Relaxed point defects in BInCu2Se4 (I-42m)

Each is one defect in a periodic cell, named by the atoms that it adds and removes. Nearby atoms may have rearranged, and its site needn't be the most stable one. Unless it was free, the lattice is the bulk crystal's, which may come from another functional.

Cu in place of one In atom (B6Cu13In5Se24, charge -1, atomic moments summing to 0.9 μB), loosely relaxed in r2SCAN+rVV10:
48
Lattice="2.7552 -8.2657 -5.3022 2.7552 8.2657 -5.3022 8.2657 -2.7552 5.3022" pbc="T T T"
Cu 5.56 -2.714 -7.91
Cu 8.215 -0.028 -7.912
Cu 5.446 2.724 -7.898
Se 3.92 -3.913 -6.628
Se 7.048 -1.53 -6.493
Se 3.98 1.522 -6.496
In 5.521 -5.519 -5.316
B 2.816 -2.736 -5.293
B 8.23 -2.729 -5.328
Cu 5.5 -0.005 -5.296
In 11.03 0.019 -5.266
B 2.799 2.695 -5.318
B 8.234 2.707 -5.295
In 5.512 5.492 -5.292
Se 3.986 -1.525 -4.11
Se 7.036 1.529 -4.128
Se 3.896 -7.109 -3.981
Se 7.103 -3.883 -3.985
Se 12.639 -3.908 -4.002
Se 9.408 -1.602 -3.969
Se 3.891 3.906 -3.976
Cu 5.457 -2.707 -2.672
Cu 2.784 -0.065 -2.69
Cu 8.208 0.051 -2.687
Cu 5.552 2.725 -2.726
Cu 8.259 -5.489 -2.64
Cu 11.066 -2.701 -2.638
Cu 8.254 5.519 -2.637
Se 9.869 -9.865 -1.304
Se 6.671 -6.667 -1.311
Se 4.36 -4.364 -1.329
Se 9.896 -4.358 -1.316
Se 1.152 -1.157 -1.314
Se 6.665 -1.152 -1.292
Se 4.371 1.139 -1.331
Se 9.904 1.096 -1.343
Se 6.635 4.357 -1.324
In 8.287 2.748 -0.065
In 8.269 -2.784 0.022
B 0.006 -0.004 -0.005
B 5.506 0 -0.001
Se 9.912 -6.637 1.323
Se 6.626 -4.382 1.329
Se 9.875 -1.157 1.328
Se 4.352 -1.128 1.325
Se 6.658 1.169 1.305
Cu 8.261 -5.521 2.633
Cu 8.257 0.003 2.632

B in place of one Se atom (B7Cu12In6Se23, charge -1), relaxed in r2SCAN+rVV10:
48
Lattice="2.7552 -8.2657 -5.3022 2.7552 8.2657 -5.3022 8.2657 -2.7552 5.3022" pbc="T T T"
Cu 5.531 -2.664 -7.916
Se 7.214 -1.544 -6.654
Se 3.952 -3.882 -6.628
Se 3.95 1.674 -6.639
In 5.536 0.004 -5.388
B 2.827 -8.188 -5.282
B 2.811 -2.81 -5.311
B 8.238 -2.791 -5.302
B 2.761 2.763 -5.306
In 5.484 5.543 -5.287
In 5.287 -5.773 -5.187
In 11.039 -0.053 -5.225
B 8.295 2.776 -5.246
B 3.76 -7.267 -4.225
Se 7.052 -3.961 -4.07
Se 12.639 -3.87 -4.006
Se 3.923 -1.589 -4.01
Se 7.118 1.611 -3.974
Se 3.886 3.936 -3.972
Se 9.383 -1.658 -3.934
Cu 5.128 -7.67 -2.818
Cu 3.332 -5.932 -2.8
Cu 5.512 -2.784 -2.685
Cu 5.511 2.787 -2.669
Cu 8.223 -5.471 -2.646
Cu 11.056 -2.757 -2.6
Cu 2.76 -0.015 -2.631
Cu 8.216 -0.024 -2.615
Se 9.871 -9.848 -1.332
Se 4.375 -4.358 -1.254
Se 9.876 -4.4 -1.281
Se 1.129 -1.17 -1.338
Se 6.612 -1.19 -1.262
Se 9.85 1.135 -1.302
Se 4.39 1.16 -1.344
Se 6.665 4.365 -1.3
Se 6.684 -6.653 -1.233
In 8.292 -2.755 0.012
B 5.455 0.028 -0.011
In 8.269 2.77 0.061
Se 9.892 -1.128 1.327
Se 6.623 1.161 1.317
Se 10.073 -6.823 1.373
Se 6.673 -4.341 1.387
Se 4.192 -0.968 1.362
Cu 8.342 -5.641 2.593
Cu 5.413 -2.647 2.623
Cu 8.26 0.05 2.644

B in place of one Cu atom (B7Cu11In6Se24, charge +2), relaxed in r2SCAN+rVV10:
48
Lattice="2.7552 -8.2657 -5.3022 2.7552 8.2657 -5.3022 8.2657 -2.7552 5.3022" pbc="T T T"
Cu 5.513 -2.761 -7.933
Se 4.077 1.699 -6.762
Se 3.943 -3.968 -6.605
Se 7.17 -1.654 -6.628
B 2.806 2.865 -5.379
In 5.592 -5.486 -5.275
B 2.872 -2.812 -5.276
B 8.296 -2.791 -5.284
B 13.624 -2.698 -5.293
In 5.596 -0.071 -5.322
B 8.224 2.661 -5.329
In 10.947 -0.051 -5.228
Se 12.614 -3.916 -3.979
Se 3.919 -1.579 -3.994
Se 7.091 1.595 -3.983
Se 3.927 3.938 -4.016
Se 7.165 -3.913 -3.94
Se 9.391 -1.648 -3.91
Se 3.786 -6.946 -3.838
B 2.751 -5.499 -2.651
Cu 5.461 -2.793 -2.703
Cu 5.481 -8.198 -2.638
Cu 8.329 -5.535 -2.643
Cu 11.057 -2.775 -2.605
Cu 2.753 0.018 -2.641
Cu 8.199 -0.029 -2.615
Cu 5.495 2.771 -2.64
Cu 8.225 5.552 -2.648
Se 4.202 -4.445 -1.463
Se 9.859 1.163 -1.359
Se 9.829 -9.794 -1.322
Se 6.693 -6.662 -1.292
Se 6.594 -1.204 -1.307
Se 1.073 -1.014 -1.301
Se 4.354 1.146 -1.307
Se 6.678 4.346 -1.298
Se 9.919 -4.439 -1.246
In 8.282 -2.762 -0.025
In 2.665 -2.667 -0.038
B 5.492 -0.019 -0.006
In 8.244 2.724 0.009
Se 6.581 -4.337 1.248
Se 9.994 -1.154 1.188
Se 4.299 -1.13 1.295
Se 6.663 1.092 1.321
Se 9.964 -6.768 1.486
Cu 8.351 -0.052 2.549
Cu 8.225 -5.461 2.648

In in place of one Se atom (B6Cu12In7Se23, charge +1), loosely relaxed in r2SCAN+rVV10:
48
Lattice="2.7552 -8.2657 -5.3022 2.7552 8.2657 -5.3022 8.2657 -2.7552 5.3022" pbc="T T T"
Cu 5.476 -2.763 -7.977
Cu 8.489 -0.064 -7.767
Cu 5.391 2.991 -7.708
Se 7.081 -1.566 -6.657
Se 3.971 -3.945 -6.576
Se 3.914 1.548 -6.626
B 2.834 -2.757 -5.342
B 8.354 -2.685 -5.341
In 5.42 5.466 -5.329
In 5.528 0.012 -5.242
In 5.649 -5.424 -5.055
Se 12.462 -4.074 -4.07
Se 7.257 -3.737 -3.968
Se 3.906 -1.598 -3.974
Se 9.458 -1.524 -4.023
Se 7.134 1.637 -3.972
Se 3.876 3.866 -3.985
In 3.799 -7.192 -3.913
Cu 8.299 -5.439 -2.676
Cu 11.025 -2.756 -2.73
Cu 5.547 -2.71 -2.689
Cu 2.752 0.01 -2.646
Cu 8.251 0.003 -2.64
Cu 5.495 2.759 -2.643
Se 6.721 -6.581 -1.29
Se 9.931 -4.365 -1.328
Se 4.428 -4.293 -1.289
Se 1.11 -1.169 -1.333
Se 6.651 -1.132 -1.298
Se 9.891 1.115 -1.338
Se 4.344 1.18 -1.299
Se 6.661 4.397 -1.346
In 8.315 -8.278 -0.06
In 8.125 2.614 -0.075
B 10.811 5.294 -0.054
B 5.524 -5.491 0.03
In 8.29 -2.767 -0.045
B 5.47 0.009 -0.033
B 11 -0.015 -0.01
Se 4.277 -1.148 1.237
Se 9.928 -6.682 1.26
Se 6.688 -4.348 1.326
Se 9.871 -1.15 1.297
Se 6.582 1.1 1.356
Cu 8.292 -5.58 2.608
Cu 5.461 -2.717 2.578
Cu 8.28 0.028 2.64
Se 7.117 -1.653 3.94

In in place of one Se atom (B6Cu12In7Se23, charge -1), loosely relaxed in r2SCAN+rVV10:
48
Lattice="2.7552 -8.2657 -5.3022 2.7552 8.2657 -5.3022 8.2657 -2.7552 5.3022" pbc="T T T"
Cu 5.483 -2.769 -7.918
Cu 8.594 -0.101 -7.698
Cu 5.398 3.084 -7.589
Se 7.266 -1.755 -6.657
Se 3.716 1.763 -6.616
Se 3.975 -3.955 -6.54
In 5.672 0.169 -5.865
In 5.386 5.443 -5.397
B 8.383 -2.846 -5.325
B 2.875 -2.719 -5.332
In 5.47 -5.644 -4.914
Se 4.034 -1.452 -4.167
Se 7.089 1.627 -4.11
Se 12.528 -4.037 -4.033
Se 7.221 -3.862 -3.994
Se 9.45 -1.6 -4.024
Se 3.824 3.899 -4
In 3.662 -7.325 -3.535
Cu 5.57 -2.613 -2.815
Cu 8.227 0.033 -2.752
Cu 8.325 -5.456 -2.661
Cu 11.068 -2.726 -2.693
Cu 2.805 -0.005 -2.71
Cu 5.462 2.712 -2.727
Cu 11.039 2.683 -2.69
Cu 8.187 5.526 -2.707
Se 1.106 -1.149 -1.369
Se 9.948 -4.353 -1.334
Se 4.509 -4.226 -1.317
Se 6.68 -1.119 -1.324
Se 4.336 1.173 -1.291
Se 9.751 1.203 -1.317
Se 6.702 4.258 -1.333
Se 6.775 -6.583 -1.24
B 5.459 -0.018 -0.053
In 8.344 -8.285 0.027
B 5.543 -5.47 0.021
In 8.297 -2.751 -0.046
B 10.842 0.069 0.018
B 10.91 5.385 -0.015
In 8.127 2.641 0.08
Se 4.265 -1.189 1.21
Se 9.973 -6.637 1.292
Se 6.698 -4.333 1.332
Se 9.804 -1.117 1.345
Se 6.559 1.044 1.381
Cu 8.239 0.023 2.744
Se 7.069 -1.681 3.978

In in place of one Cu atom (B6Cu11In7Se24, charge +2), loosely relaxed in r2SCAN+rVV10:
48
Lattice="2.7552 -8.2657 -5.3022 2.7552 8.2657 -5.3022 8.2657 -2.7552 5.3022" pbc="T T T"
Cu 5.511 -2.742 -7.947
Cu 8.287 -0.021 -7.914
In 5.519 2.752 -7.938
Se 3.882 -3.895 -6.649
Se 7.142 -1.641 -6.619
Se 3.841 1.441 -6.463
In 5.626 -5.433 -5.453
In 10.905 -0.094 -5.44
B 8.288 -2.779 -5.307
B 8.298 2.729 -5.254
In 5.621 -0.126 -5.155
In 5.429 5.612 -5.161
Se 4.047 -7.194 -4.138
Se 7.13 -3.896 -3.996
Se 12.638 -3.902 -4.003
Se 3.84 -1.618 -3.965
Se 9.388 -1.606 -3.977
Se 7.13 1.633 -3.947
Se 3.895 3.885 -3.948
Cu 11.008 -2.774 -2.72
Cu 5.541 -2.693 -2.735
Cu 8.261 -5.491 -2.646
Cu 2.71 0.013 -2.648
Cu 8.255 0 -2.631
Cu 10.982 2.743 -2.608
Cu 5.509 2.763 -2.62
Cu 8.259 5.503 -2.635
Se 4.377 1.095 -1.355
Se 6.629 -6.616 -1.336
Se 9.87 -4.352 -1.337
Se 1.124 -1.151 -1.332
Se 6.666 -1.155 -1.3
Se 9.887 1.111 -1.301
Se 6.675 4.353 -1.303
Se 4.454 -4.199 -1.176
B 11.041 -5.488 -0.06
B 10.967 5.477 -0.057
In 8.273 -2.753 0.009
B 5.518 -0.006 -0.009
B 10.992 0.015 0.046
In 8.275 2.735 -0.003
Se 9.719 -6.596 1.167
Se 6.669 -4.36 1.341
Se 4.394 -1.13 1.344
Se 9.852 -1.128 1.339
Se 6.63 1.17 1.304
Cu 8.226 0.037 2.615
Se 7.13 -1.607 3.947
